Relaxed structures from a DFT study of interstitial H in amorphous In-Ga-Zn oxide (In:Ga:Zn = 2:1:3)

They can include metastable forms and reference structures, such as a clean host or a free molecule. Learned potentials proposed many of the starting structures, and made any amorphous part.

A periodic cell (Ga12In24O90Zn36), relaxed in r2SCAN:
162
Lattice="12.6884 0 0 0 12.6884 0 0 0 12.6884" pbc="T T T"
O 4.384 5.592 0.035
Ga 6.211 5.993 0.042
Zn 8.919 10.212 0.2
O 1.601 1.781 0.375
O 6.988 0.106 0.595
In 6.071 2.317 0.559
Ga 1.22 3.612 0.592
O 12.308 12.218 0.558
O 12.088 3.789 0.739
O 2.227 9.47 0.744
O 4.125 12.034 0.677
O 5.67 7.992 0.836
O 12.132 9.622 0.853
Zn 8.329 4.154 0.95
Zn 11.069 5.424 1.028
O 8.828 8.371 1.041
Zn 3.273 0.997 1.402
In 0.649 7.974 1.362
Zn 3.925 8.473 1.408
O 9.6 11.558 1.361
In 8.82 0.876 1.499
Ga 3.497 5.502 1.648
O 4.378 2.482 1.657
O 7.158 5.875 1.675
O 10.86 1.473 1.767
Ga 11.331 11.055 1.797
In 5.846 11.456 1.848
In 0.343 0.847 2.015
O 2.218 4.25 1.99
O 2.631 7.108 2.02
Zn 2.876 10.976 1.969
O 7.45 2.533 2.096
O 11.697 6.837 2.117
Zn 7.141 8.403 2.061
O 9.731 4.423 2.205
Zn 10.239 8.194 2.333
O 4.378 9.922 2.681
O 7.302 10.249 2.696
O 2.203 12.641 2.728
In 11.053 3.089 3.05
O 4.63 5.194 3.115
O 10.64 9.896 3.223
Ga 6.324 5.877 3.311
O 12.214 11.972 3.323
O 5.383 0.007 3.442
O 0.326 2.465 3.372
Zn 4.254 3.233 3.418
Zn 6.675 1.463 3.523
O 8.353 0.411 3.632
O 0.598 8.317 3.614
Zn 1.426 4.028 3.753
Zn 9.214 5.329 3.788
In 8.898 11.039 3.837
O 6.538 7.681 3.923
O 9.73 7.216 4.022
Zn 2.249 7.252 4.028
Zn 5.02 8.937 4.275
In 11.878 6.752 4.367
In 12.582 10.124 4.384
O 11.022 4.749 4.48
O 1.126 5.739 4.518
O 7.479 5.223 4.611
O 5.64 2.604 4.691
Zn 2.195 12.471 4.744
O 2.739 2.932 4.812
Zn 11.624 0.472 4.862
O 10.579 2.17 5.01
O 1.831 10.597 5.048
O 3.699 7.699 5.195
In 8.222 7.796 5.318
In 5.339 11.996 5.356
O 10.092 12.101 5.449
Zn 8.917 1.03 5.495
O 8.377 9.843 5.599
Zn 6.905 3.756 5.688
O 0.644 0.642 5.847
O 4.943 10.063 5.862
O 3.639 0.321 6.024
Ga 1.39 2.327 6.034
Ga 11.154 3.675 5.974
O 11.46 9.386 5.966
In 4.292 2.473 6.309
O 0.215 3.624 6.538
Zn 0.915 5.633 6.516
O 11.948 6.611 6.485
In 2.943 9.627 6.523
O 7.963 2.368 6.595
Zn 10.1 10.558 6.633
O 6.991 12.288 6.553
O 5.241 4.376 6.756
In 4.256 6.505 6.832
O 8.658 7.059 7.164
O 1.412 8.236 7.22
Zn 7.509 10.565 7.283
O 2.564 5.474 7.407
O 2.539 2.319 7.501
O 10.374 4.303 7.492
Ga 12.446 8.998 7.46
Zn 12.54 12.659 7.667
Zn 6.904 1.053 7.833
O 0.186 10.75 7.948
In 10.574 6.445 8.046
O 5.071 1.596 8.134
Zn 8.776 3.404 8.05
O 3.843 8.286 8.067
O 11.092 1.153 8.161
In 3.236 0.368 8.299
O 3.166 10.936 8.318
O 9.245 11.016 8.293
O 5.719 6.392 8.372
Zn 2.363 3.989 8.631
Ga 5.636 4.58 8.587
O 6.877 9.318 8.645
O 11.519 8.197 8.825
In 7.463 7.306 8.91
Ga 2.226 7.764 8.855
O 1.223 0.162 9.091
Zn 9.673 0.187 9.054
O 7.21 3.9 9.105
In 4.901 9.908 9.137
In 11.719 2.912 9.2
O 7.926 0.982 9.455
Ga 1.211 10.972 9.549
O 1.012 3.163 9.703
O 4.197 4.104 9.684
O 11.87 5.248 9.816
O 9.23 6.575 9.766
O 9.749 3.273 9.873
Zn 4.807 2.251 10.019
O 2.126 6.324 9.969
O 1.469 9.045 10.005
Zn 9.045 10.258 10.052
O 5.394 11.722 10.142
O 3.348 1.101 10.459
Zn 10.114 4.997 10.63
In 7.905 2.8 10.791
In 11.974 8.789 10.787
O 12.329 10.858 10.755
In 1.332 1.428 10.854
Ga 0.582 5.784 10.897
O 4.445 8.908 10.903
O 9.431 12.056 10.938
O 11.905 1.517 11.098
Zn 3.419 5.27 11.082
In 7.166 12.366 11.112
O 2.201 11.321 11.236
O 6.121 1.692 11.286
O 6.949 7.065 11.321
O 9.95 9.093 11.295
Zn 3.983 12.147 11.406
Zn 2.762 9.398 11.511
Zn 11.25 12.359 11.473
O 7.458 10.246 11.608
Zn 6.111 8.875 11.808
O 1.706 4.737 11.946
In 8.966 7.353 11.86
O 0.029 7.213 11.997
O 6.855 4.179 12.288
O 9.671 5.499 12.401
O 9.034 2.325 12.531
Zn 0.751 10.835 12.51
Zn 10.976 2.373 12.584

A periodic cell (Ga12HIn24O90Zn36, charge +1), relaxed in r2SCAN:
163
Lattice="12.6884 0 0 0 12.6884 0 0 0 12.6884" pbc="T T T"
O 4.356 5.519 0.054
Ga 6.151 6.048 0.076
Zn 8.875 10.271 0.124
O 1.433 1.828 0.318
O 6.938 0.286 0.641
In 6.028 2.381 0.579
Ga 1.172 3.624 0.622
O 12.323 12.208 0.57
O 12.069 9.595 0.718
O 4.141 11.961 0.72
O 12.033 3.844 0.797
O 2.172 9.45 0.76
O 5.605 7.894 0.889
Zn 11.027 5.489 1.027
O 8.798 8.412 1.02
Zn 8.234 4.294 1.073
In 0.602 7.973 1.406
O 9.545 11.563 1.405
In 8.811 0.93 1.534
Zn 3.87 8.426 1.464
In 5.981 11.308 1.625
Ga 3.455 5.49 1.662
O 7.124 5.915 1.715
O 10.861 1.487 1.769
O 4.377 2.47 1.762
Ga 11.306 11.067 1.763
In 0.455 0.856 1.991
O 2.181 4.244 2.026
O 2.565 7.081 2.036
Zn 2.89 10.918 1.992
Zn 3.807 0.726 2.087
O 7.465 2.624 2.087
Zn 7.117 8.374 2.075
O 9.714 4.467 2.225
O 11.641 6.873 2.157
Zn 10.169 8.2 2.348
O 4.385 9.865 2.674
O 7.257 10.189 2.808
O 2.23 12.574 2.829
In 11.076 3.133 3.011
O 4.59 5.236 3.144
O 10.655 9.901 3.188
O 12.233 11.981 3.278
O 5.345 12.648 3.28
O 0.317 2.44 3.409
Ga 6.295 5.882 3.365
Zn 6.623 1.486 3.455
Zn 4.201 3.316 3.486
O 8.273 0.437 3.627
O 0.575 8.336 3.622
Zn 1.374 4.049 3.784
Zn 9.196 5.331 3.843
In 8.886 11.068 3.777
Zn 2.21 7.25 4.049
O 6.515 7.669 3.979
O 9.685 7.237 4.054
Zn 5.007 8.946 4.29
In 11.832 6.805 4.414
In 12.553 10.15 4.378
O 11.021 4.788 4.49
O 7.449 5.17 4.624
O 1.065 5.76 4.563
O 5.591 2.546 4.696
Zn 11.629 0.539 4.767
Zn 2.131 12.445 4.842
O 2.697 2.971 4.858
O 10.537 2.209 4.978
O 1.776 10.578 5.101
O 3.651 7.718 5.217
In 8.194 7.857 5.346
In 5.321 12.004 5.26
O 10.089 12.152 5.336
Zn 8.892 1.066 5.457
O 8.364 9.9 5.605
Zn 6.855 3.708 5.69
O 0.591 0.664 5.872
O 4.898 10.095 5.856
O 3.633 0.311 6.02
Ga 11.103 3.691 5.967
O 11.424 9.388 5.95
Ga 1.341 2.35 6.061
In 4.25 2.442 6.333
In 2.907 9.602 6.533
Zn 10.077 10.633 6.503
O 6.934 12.289 6.53
O 7.923 2.34 6.622
O 0.151 3.635 6.581
Zn 0.843 5.651 6.555
O 11.897 6.688 6.567
O 5.188 4.357 6.75
In 4.206 6.499 6.829
O 8.615 7.157 7.213
O 1.326 8.249 7.287
Zn 7.444 10.577 7.279
O 2.506 5.504 7.421
O 2.49 2.306 7.529
O 10.302 4.338 7.473
Ga 12.37 9.026 7.48
Zn 12.489 0.001 7.681
Zn 6.854 1.029 7.843
Zn 8.711 3.441 8.037
O 0.115 10.777 7.95
In 10.503 6.473 8.086
O 3.783 8.281 8.077
O 11.007 1.152 8.171
O 5.023 1.577 8.158
O 9.298 11.064 8.233
In 3.186 0.354 8.332
O 3.063 10.92 8.347
O 5.675 6.384 8.355
Zn 2.318 4.006 8.622
Ga 5.58 4.573 8.578
O 6.799 9.363 8.651
In 7.366 7.352 8.938
Ga 2.174 7.755 8.885
O 11.265 8.44 8.901
Zn 9.581 0.194 9.048
O 1.158 0.18 9.128
O 7.139 3.868 9.105
In 11.638 2.925 9.168
In 4.817 9.903 9.159
Zn 9.829 9.778 9.441
O 7.829 0.88 9.517
Ga 1.169 10.966 9.535
O 0.916 3.261 9.694
O 4.136 4.12 9.677
O 11.781 5.353 9.786
O 9.156 6.631 9.792
O 9.676 3.315 9.858
Zn 4.733 2.273 10.018
O 2.076 6.319 9.994
O 1.369 9.013 10.048
O 5.25 11.702 10.19
O 3.283 1.115 10.463
Zn 10.05 5.021 10.644
O 12.245 10.853 10.706
In 7.846 2.815 10.807
In 1.287 1.537 10.854
Ga 0.531 5.746 10.889
O 4.378 8.82 10.887
In 11.986 8.805 11.031
O 11.85 1.575 11.059
Zn 3.369 5.265 11.1
O 2.159 11.268 11.227
O 9.442 12.3 11.169
In 6.952 12.372 11.181
O 6.039 1.751 11.295
O 6.886 7.138 11.338
O 9.815 9.216 11.257
Zn 2.723 9.361 11.519
Zn 3.857 12.215 11.5
Zn 11.404 12.406 11.451
H 9.308 0.525 11.553
In 8.909 7.393 11.86
Zn 5.98 8.89 11.891
O 1.656 4.733 11.96
O 12.647 7.129 12.06
O 6.882 4.215 12.317
O 6.985 10.475 12.321
O 9.073 2.044 12.364
O 9.621 5.54 12.409
Zn 0.788 10.854 12.544
Zn 10.988 2.396 12.617

A periodic cell (Ga12HIn24O90Zn36, charge +1), relaxed in HSE06:
163
Lattice="12.6884 0 0 0 12.6884 0 0 0 12.6884" pbc="T T T"
O 4.357 5.523 0.055
Ga 6.152 6.045 0.073
Zn 8.871 10.254 0.149
O 1.43 1.838 0.322
O 6.941 0.281 0.638
In 6.035 2.381 0.572
Ga 1.167 3.633 0.617
O 12.342 12.214 0.598
O 4.163 11.946 0.729
O 12.035 3.846 0.807
O 2.171 9.446 0.763
O 12.071 9.606 0.771
O 5.606 7.89 0.885
Zn 11.013 5.487 1.024
O 8.809 8.394 1.011
Zn 8.222 4.287 1.084
In 0.602 7.984 1.411
O 9.566 11.575 1.388
In 8.808 0.926 1.524
Zn 3.873 8.419 1.467
In 5.995 11.309 1.626
Ga 3.459 5.495 1.66
O 7.115 5.908 1.711
O 10.842 1.488 1.782
O 4.413 2.445 1.781
Ga 11.314 11.082 1.787
In 0.475 0.855 1.999
O 2.194 4.241 2.01
O 2.562 7.079 2.034
Zn 2.915 10.907 1.998
Zn 3.828 0.704 2.099
O 7.466 2.605 2.071
O 11.65 6.876 2.144
Zn 7.122 8.372 2.062
O 9.715 4.46 2.217
Zn 10.191 8.22 2.34
O 4.395 9.844 2.68
O 7.29 10.196 2.768
O 2.235 12.566 2.828
In 11.073 3.131 3.009
O 4.597 5.239 3.135
O 10.638 9.922 3.207
O 12.249 11.976 3.294
O 5.355 12.618 3.297
Zn 6.609 1.476 3.44
O 0.31 2.437 3.387
Ga 6.3 5.883 3.362
Zn 4.213 3.323 3.488
O 8.271 0.438 3.615
O 0.563 8.335 3.625
Zn 1.383 4.039 3.768
Zn 9.199 5.335 3.836
In 8.88 11.085 3.776
O 9.696 7.238 4.044
O 6.534 7.666 3.978
Zn 2.208 7.245 4.051
Zn 4.999 8.921 4.302
In 11.841 6.785 4.389
In 12.549 10.14 4.382
O 11.027 4.786 4.466
O 1.065 5.753 4.547
O 7.447 5.14 4.598
O 5.579 2.527 4.701
Zn 11.625 0.548 4.764
Zn 2.11 12.433 4.848
O 2.689 2.964 4.86
O 10.544 2.23 4.976
O 1.755 10.57 5.132
O 3.653 7.689 5.231
In 8.218 7.887 5.314
In 5.295 12.001 5.276
O 10.078 12.173 5.33
Zn 8.901 1.097 5.433
O 8.355 9.918 5.586
Zn 6.835 3.701 5.685
O 4.869 10.095 5.839
O 0.581 0.675 5.88
O 3.619 0.312 6.017
Ga 11.097 3.718 5.965
O 11.436 9.436 5.973
Ga 1.334 2.355 6.064
In 4.237 2.43 6.33
Zn 0.835 5.644 6.538
O 11.894 6.699 6.534
In 2.908 9.609 6.548
Zn 10.061 10.656 6.492
O 7.916 2.335 6.619
O 0.146 3.645 6.554
O 6.882 12.273 6.554
O 5.169 4.336 6.756
In 4.182 6.496 6.852
O 8.614 7.203 7.181
O 1.328 8.27 7.299
Zn 7.435 10.571 7.277
O 10.234 4.406 7.407
O 2.488 5.509 7.439
O 2.485 2.301 7.524
Ga 12.382 9.057 7.49
Zn 12.51 0.012 7.696
Zn 6.844 1.03 7.846
Zn 8.709 3.448 8.027
In 10.493 6.491 8.038
O 0.115 10.791 7.994
O 3.781 8.283 8.085
O 11.007 1.131 8.211
O 5.004 1.569 8.153
O 9.283 11.038 8.235
In 3.184 0.357 8.339
O 5.688 6.364 8.327
O 3.094 10.933 8.342
Zn 2.307 3.991 8.623
Ga 5.575 4.558 8.574
O 6.776 9.35 8.642
In 7.36 7.355 8.89
Ga 2.174 7.769 8.89
O 11.274 8.439 8.89
Zn 9.563 0.159 9.059
O 7.129 3.844 9.106
O 1.174 0.181 9.15
In 4.816 9.912 9.17
In 11.631 2.843 9.26
Zn 9.815 9.737 9.427
O 7.82 0.873 9.526
Ga 1.163 10.976 9.569
O 0.904 3.224 9.69
O 4.135 4.115 9.677
O 9.142 6.661 9.748
O 9.682 3.334 9.845
O 11.801 5.385 9.781
Zn 4.738 2.264 10.021
O 2.085 6.345 10.01
O 1.368 9.024 10.048
O 5.268 11.695 10.209
O 3.288 1.109 10.472
Zn 10.065 5.063 10.598
In 7.854 2.813 10.804
O 12.256 10.843 10.75
In 1.307 1.534 10.874
Ga 0.535 5.779 10.89
O 4.381 8.848 10.892
In 11.982 8.801 11.008
O 11.869 1.559 11.096
Zn 3.364 5.263 11.101
O 2.159 11.266 11.243
O 9.453 12.316 11.159
In 6.953 12.377 11.191
O 6.051 1.757 11.301
O 6.89 7.129 11.345
O 9.827 9.194 11.251
H 9.317 0.539 11.536
Zn 2.714 9.354 11.52
Zn 3.862 12.2 11.503
Zn 11.397 12.391 11.499
In 8.901 7.391 11.846
O 1.639 4.731 11.944
Zn 5.987 8.883 11.89
O 12.673 7.17 12.056
O 9.076 2.035 12.348
O 6.886 4.208 12.317
O 6.995 10.477 12.314
O 9.642 5.562 12.374
Zn 10.988 2.392 12.644
Zn 0.781 10.838 12.563

A periodic cell (Ga12HIn24O90Zn36, charge +1), relaxed in r2SCAN:
163
Lattice="12.6884 0 0 0 12.6884 0 0 0 12.6884" pbc="T T T"
Zn 11.033 2.355 0.007
O 4.376 5.497 0.04
Ga 6.181 5.994 0.079
Zn 8.863 10.294 0.128
O 1.373 1.813 0.271
In 6.037 2.362 0.57
Ga 1.204 3.619 0.584
O 12.211 12.226 0.566
O 6.958 0.283 0.67
O 2.181 9.432 0.745
O 4.142 11.953 0.707
O 12.073 3.834 0.821
O 12.063 9.616 0.796
O 5.613 7.817 0.921
Zn 8.32 4.155 0.969
Zn 11.05 5.475 1.028
O 8.814 8.409 1.019
In 0.614 7.986 1.368
Zn 3.876 8.402 1.45
In 8.806 0.933 1.547
O 9.506 11.55 1.526
Ga 3.475 5.48 1.642
In 5.978 11.272 1.634
O 4.37 2.445 1.733
O 7.195 5.84 1.677
O 10.849 1.463 1.81
Ga 11.288 11.068 1.815
Zn 2.882 10.9 1.944
In 0.455 0.828 1.978
O 2.214 4.214 2
O 2.569 7.057 2.02
Zn 3.819 0.7 2.08
O 7.44 2.609 2.114
O 11.669 6.874 2.128
Zn 7.135 8.393 2.06
O 9.739 4.449 2.196
Zn 10.199 8.215 2.334
O 4.374 9.845 2.655
O 2.23 12.555 2.806
O 7.219 10.168 2.898
In 11.113 3.136 2.991
O 4.622 5.217 3.113
O 10.67 9.883 3.243
Ga 6.34 5.85 3.307
O 12.254 11.972 3.295
O 5.339 12.625 3.281
O 0.346 2.429 3.402
Zn 6.611 1.457 3.453
Zn 4.217 3.303 3.456
O 0.616 8.321 3.61
O 8.263 0.422 3.658
Zn 1.405 4.049 3.756
Zn 9.206 5.342 3.771
In 8.892 11.054 3.794
O 6.544 7.631 3.947
Zn 2.26 7.241 4.033
O 9.715 7.225 4.037
Zn 5.053 8.925 4.251
O 11.053 4.788 4.443
In 11.87 6.8 4.377
In 12.599 10.131 4.373
O 7.483 5.159 4.598
O 1.109 5.75 4.562
O 5.588 2.542 4.681
Zn 11.639 0.53 4.765
Zn 2.175 12.428 4.819
O 2.717 2.986 4.862
O 10.55 2.212 4.953
O 1.813 10.567 5.124
O 3.695 7.69 5.229
In 8.206 7.837 5.315
In 5.354 11.983 5.262
Zn 8.915 1.053 5.43
O 10.116 12.139 5.377
Zn 6.873 3.695 5.636
O 8.414 9.871 5.636
O 0.636 0.663 5.826
O 4.968 10.06 5.824
Ga 11.111 3.71 5.904
O 3.67 0.311 6.004
Ga 1.375 2.349 6.038
O 11.49 9.352 5.953
In 4.284 2.434 6.337
O 11.907 6.582 6.506
In 2.99 9.593 6.525
Zn 10.135 10.575 6.525
O 7.922 2.306 6.587
Zn 0.957 5.807 6.567
O 6.932 12.264 6.577
O 0.121 3.57 6.66
O 5.28 4.314 6.788
In 4.262 6.488 6.863
O 8.612 7.126 7.187
O 1.395 8.198 7.277
Zn 7.501 10.557 7.285
O 2.59 5.396 7.371
O 2.512 2.28 7.518
O 10.327 4.3 7.475
Ga 12.448 9.027 7.48
Zn 12.551 0.003 7.606
Zn 6.867 0.99 7.889
Zn 8.717 3.414 7.936
O 0.153 10.782 7.941
O 11.158 1.299 8.022
In 10.51 6.544 8.038
O 3.859 8.29 8.092
O 5.056 1.578 8.182
O 9.351 11.174 8.205
In 3.208 0.342 8.333
O 3.196 10.931 8.308
O 5.74 6.363 8.38
Zn 2.442 3.958 8.647
Ga 5.693 4.548 8.603
Zn 9.651 0.382 8.684
In 11.903 3.206 8.723
O 6.905 9.386 8.731
O 11.407 8.318 8.828
Ga 2.247 7.84 8.923
In 7.436 7.348 8.96
O 1.153 0.171 9.101
O 7.315 3.918 9.128
In 4.9 9.942 9.185
O 8.015 0.969 9.483
Ga 1.064 11.003 9.592
O 1.007 3.222 9.712
O 4.239 4.099 9.696
O 11.897 5.317 9.691
O 9.199 6.494 9.766
O 9.959 3.162 9.944
Zn 9.488 10.358 9.872
O 2.147 6.347 9.961
O 1.382 9.08 10.037
Zn 4.736 2.221 10.065
O 5.349 11.728 10.245
H 10.431 2.428 10.445
O 3.245 1.104 10.458
Zn 10.224 5.012 10.635
O 12.131 10.868 10.718
In 1.172 1.45 10.84
In 7.881 2.804 10.819
In 11.911 8.764 10.842
Ga 0.596 5.793 10.859
O 4.359 8.865 10.891
O 11.681 1.474 11.081
Zn 3.414 5.268 11.082
O 9.814 9.074 11.216
In 7.088 12.332 11.248
O 6.109 1.702 11.277
O 6.898 7.117 11.332
O 2.077 11.341 11.26
O 9.193 11.752 11.284
Zn 2.716 9.451 11.531
Zn 3.871 12.223 11.49
Zn 11.057 12.368 11.519
O 1.684 4.769 11.949
In 8.914 7.326 11.879
Zn 5.949 8.835 11.926
O 12.643 7.166 11.979
O 6.853 4.192 12.27
O 9.684 5.488 12.37
O 9.063 2.348 12.506
O 6.901 10.407 12.465
Zn 0.641 10.854 12.501

A periodic cell (Ga12HIn24O90Zn36, charge +1), relaxed in HSE06:
163
Lattice="12.6884 0 0 0 12.6884 0 0 0 12.6884" pbc="T T T"
Zn 11.028 2.36 0.012
O 4.375 5.506 0.038
Ga 6.183 5.988 0.078
Zn 8.851 10.298 0.155
O 1.358 1.821 0.259
In 6.045 2.36 0.571
Ga 1.197 3.625 0.572
O 12.221 12.224 0.59
O 6.962 0.277 0.68
O 2.175 9.421 0.741
O 4.158 11.943 0.713
O 12.073 3.84 0.818
O 5.613 7.809 0.922
O 12.068 9.621 0.868
Zn 8.317 4.147 0.971
Zn 11.041 5.476 1.021
O 8.828 8.409 1.012
In 0.618 7.99 1.381
In 8.803 0.936 1.549
Zn 3.875 8.392 1.45
O 9.521 11.565 1.529
Ga 3.48 5.481 1.639
In 5.985 11.267 1.642
O 7.192 5.835 1.672
O 10.834 1.467 1.812
O 4.403 2.423 1.753
Ga 11.292 11.083 1.847
Zn 2.902 10.891 1.938
In 0.469 0.827 1.973
O 2.225 4.21 1.975
O 2.566 7.051 2.023
Zn 7.141 8.394 2.048
Zn 3.838 0.679 2.09
O 7.441 2.593 2.106
O 11.681 6.874 2.12
O 9.745 4.443 2.188
Zn 10.225 8.238 2.325
O 4.384 9.827 2.651
O 2.23 12.548 2.796
O 7.244 10.173 2.878
In 11.112 3.134 2.981
O 4.632 5.219 3.1
Ga 6.348 5.851 3.302
O 10.655 9.902 3.269
O 12.273 11.965 3.31
O 5.347 12.598 3.299
Zn 6.6 1.444 3.443
O 0.34 2.424 3.371
Zn 4.239 3.31 3.461
O 0.605 8.311 3.622
O 8.264 0.425 3.654
Zn 1.42 4.029 3.73
Zn 9.207 5.344 3.761
In 8.887 11.07 3.797
O 6.567 7.627 3.946
Zn 2.255 7.227 4.041
O 9.728 7.224 4.025
Zn 5.051 8.901 4.251
O 11.052 4.779 4.431
In 11.876 6.776 4.359
In 12.596 10.116 4.379
O 1.104 5.729 4.545
O 7.481 5.131 4.575
O 5.583 2.525 4.69
Zn 11.641 0.532 4.76
Zn 2.156 12.416 4.816
O 10.564 2.224 4.943
O 2.712 2.984 4.867
O 1.794 10.561 5.149
O 3.7 7.664 5.237
In 8.234 7.865 5.286
In 5.331 11.979 5.279
Zn 8.928 1.081 5.409
O 10.11 12.157 5.373
Zn 6.856 3.693 5.638
O 8.415 9.884 5.629
O 0.632 0.675 5.832
O 4.948 10.056 5.796
Ga 11.115 3.717 5.898
O 3.659 0.316 5.989
Ga 1.382 2.348 6.045
O 11.5 9.386 5.973
In 4.281 2.417 6.336
Zn 0.944 5.755 6.543
O 11.903 6.568 6.481
In 3.001 9.6 6.529
Zn 10.131 10.598 6.521
O 7.929 2.309 6.586
O 6.888 12.251 6.598
O 0.125 3.573 6.651
O 5.263 4.289 6.796
In 4.24 6.494 6.886
O 8.618 7.147 7.15
O 1.402 8.237 7.279
Zn 7.508 10.561 7.287
O 2.575 5.411 7.392
O 2.518 2.269 7.516
O 10.331 4.299 7.47
Ga 12.463 9.059 7.488
Zn 12.567 0.031 7.622
Zn 6.861 0.993 7.892
O 11.163 1.318 8.042
Zn 8.725 3.399 7.951
In 10.505 6.562 8
O 0.123 10.805 7.986
O 3.857 8.29 8.098
O 5.042 1.568 8.182
O 9.349 11.178 8.214
In 3.208 0.34 8.345
O 5.759 6.348 8.346
O 3.271 10.949 8.268
Zn 2.451 3.944 8.645
Ga 5.692 4.538 8.599
Zn 9.653 0.385 8.69
In 11.894 3.226 8.719
O 6.892 9.372 8.719
O 11.426 8.301 8.809
In 7.439 7.35 8.913
Ga 2.241 7.856 8.918
O 1.165 0.163 9.121
O 7.307 3.905 9.134
In 4.908 9.951 9.192
O 8.018 0.985 9.484
Ga 1.013 11.016 9.639
O 0.994 3.205 9.686
O 4.242 4.098 9.697
O 11.907 5.324 9.694
O 9.19 6.512 9.72
Zn 9.479 10.373 9.891
O 9.963 3.175 9.952
O 2.149 6.38 9.976
O 1.37 9.094 10.027
Zn 4.734 2.21 10.071
O 5.363 11.72 10.272
H 10.431 2.444 10.448
O 3.234 1.102 10.462
Zn 10.216 5.043 10.607
In 1.162 1.464 10.836
In 7.876 2.795 10.822
In 11.901 8.742 10.81
O 12.109 10.844 10.76
Ga 0.599 5.814 10.857
O 4.36 8.893 10.891
O 11.677 1.463 11.094
Zn 3.41 5.273 11.08
O 9.824 9.054 11.198
O 6.112 1.7 11.289
O 6.902 7.108 11.339
O 2.061 11.332 11.275
O 9.175 11.751 11.297
In 7.081 12.33 11.275
Zn 2.7 9.442 11.521
Zn 3.86 12.217 11.493
Zn 11.05 12.365 11.562
O 1.671 4.76 11.927
In 8.901 7.338 11.87
Zn 5.947 8.823 11.929
O 12.657 7.193 11.971
O 6.848 4.181 12.276
O 9.694 5.522 12.346
O 9.053 2.346 12.5
O 6.895 10.401 12.481
Zn 0.627 10.83 12.529

A periodic cell (Ga12HIn24O90Zn36, charge +1), relaxed in r2SCAN:
163
Lattice="12.6884 0 0 0 12.6884 0 0 0 12.6884" pbc="T T T"
O 4.443 5.413 0.048
Ga 6.207 6.024 0.091
Zn 8.896 10.312 0.124
O 1.451 1.794 0.326
In 6.059 2.295 0.547
O 12.205 12.243 0.545
Ga 1.215 3.6 0.588
O 6.96 0.254 0.657
O 12.07 3.827 0.744
O 2.198 9.419 0.739
O 4.159 11.927 0.713
O 12.097 9.633 0.805
O 5.611 7.824 0.891
Zn 11.058 5.439 1.012
O 8.824 8.376 0.973
In 0.623 7.976 1.341
Zn 3.871 8.386 1.438
In 8.832 0.901 1.524
Zn 8.043 4.165 1.452
O 9.523 11.542 1.535
Ga 3.479 5.443 1.623
In 5.993 11.243 1.635
O 4.416 2.423 1.735
O 10.863 1.487 1.806
O 7.138 5.915 1.768
Ga 11.309 11.071 1.809
In 0.451 0.83 1.98
O 2.238 4.166 2.011
O 2.576 7.025 1.987
Zn 7.141 8.364 2.038
Zn 2.884 10.888 1.951
Zn 3.821 0.687 2.072
O 11.656 6.867 2.084
O 7.397 2.52 2.154
O 9.734 4.502 2.185
Zn 10.201 8.218 2.305
O 4.383 9.825 2.645
O 2.235 12.547 2.802
O 7.268 10.136 2.868
In 11.087 3.135 3.016
O 4.592 5.206 3.136
O 10.681 9.876 3.225
O 12.258 11.975 3.286
O 5.336 12.579 3.292
O 0.327 2.425 3.391
Ga 6.275 5.879 3.405
Zn 6.6 1.389 3.521
Zn 4.214 3.28 3.458
O 0.63 8.313 3.571
O 8.289 0.431 3.653
Zn 1.401 4.021 3.754
In 8.917 11.076 3.782
Zn 9.241 5.357 3.865
Zn 2.266 7.212 4.01
O 9.716 7.248 4.022
O 6.512 7.654 3.979
In 11.898 6.793 4.33
Zn 5.004 8.93 4.263
In 12.611 10.124 4.348
O 11.076 4.786 4.438
O 1.12 5.729 4.534
O 7.476 5.092 4.566
O 5.591 2.529 4.697
Zn 11.654 0.564 4.758
Zn 2.166 12.441 4.818
O 2.708 2.962 4.859
O 10.554 2.244 4.984
O 1.817 10.571 5.103
O 3.682 7.676 5.215
In 8.205 7.958 5.246
In 5.34 11.976 5.291
Zn 8.93 1.08 5.447
O 10.138 12.178 5.365
O 8.424 9.961 5.621
Zn 6.883 3.676 5.685
O 0.634 0.677 5.831
O 4.941 10.056 5.84
O 11.48 9.386 5.926
O 3.657 0.306 6.015
Ga 11.107 3.739 5.974
Ga 1.343 2.376 6.066
In 4.261 2.447 6.333
O 11.964 6.7 6.45
Zn 0.892 5.652 6.54
In 2.965 9.597 6.533
Zn 10.168 10.63 6.521
O 7.954 2.319 6.634
O 0.137 3.641 6.636
O 6.929 12.291 6.574
O 5.241 4.336 6.768
In 4.217 6.475 6.854
O 8.549 7.247 7.116
O 10.131 4.553 7.278
O 1.419 8.236 7.278
Zn 7.53 10.609 7.307
O 2.534 5.437 7.437
Ga 12.45 8.998 7.43
O 2.502 2.294 7.522
Zn 12.563 12.68 7.598
Zn 6.873 1.038 7.878
In 10.439 6.614 7.851
O 0.142 10.767 7.92
Zn 8.74 3.488 8.001
O 11.159 1.265 8.056
O 3.856 8.284 8.093
O 5.05 1.585 8.161
O 9.372 11.181 8.199
In 3.217 0.352 8.315
O 3.161 10.932 8.328
O 5.703 6.364 8.37
Ga 5.645 4.55 8.598
Zn 9.621 0.403 8.691
Zn 2.37 3.954 8.668
O 6.866 9.42 8.693
O 11.423 8.274 8.787
In 7.373 7.401 8.872
Ga 2.243 7.801 8.91
O 1.182 0.167 9.087
O 7.208 3.857 9.142
In 4.878 9.944 9.165
In 11.815 2.874 9.289
O 7.977 0.889 9.496
Ga 1.092 10.997 9.547
O 4.2 4.097 9.697
O 9.172 6.659 9.695
O 1.092 3.135 9.835
O 9.78 3.292 9.759
O 11.946 5.174 9.789
Zn 9.669 10.437 9.876
Zn 4.777 2.241 10.039
O 2.141 6.368 10.024
O 1.396 9.081 10.03
O 5.388 11.699 10.248
Zn 10.117 5.086 10.325
O 3.351 1.045 10.455
O 12.127 10.868 10.669
In 7.99 2.76 10.801
In 11.973 8.738 10.781
In 1.333 1.334 10.923
Ga 0.599 5.754 10.911
O 4.35 8.888 10.889
O 11.848 1.477 11.063
Zn 3.427 5.262 11.092
O 9.912 9.136 11.223
In 7.131 12.325 11.222
O 6.153 1.762 11.265
O 6.886 7.128 11.319
O 2.062 11.378 11.263
O 9.247 11.773 11.302
Zn 2.704 9.459 11.53
Zn 3.932 12.16 11.493
Zn 11.092 12.413 11.499
In 8.888 7.459 11.758
Zn 5.939 8.863 11.908
O 1.731 4.82 12.037
O 12.611 7.155 11.99
O 9.695 5.535 12.217
O 7.115 4.279 12.365
H 8.879 4.996 12.361
O 6.942 10.395 12.45
O 9.098 2.176 12.472
Zn 0.618 10.855 12.471
Zn 11.016 2.353 12.623
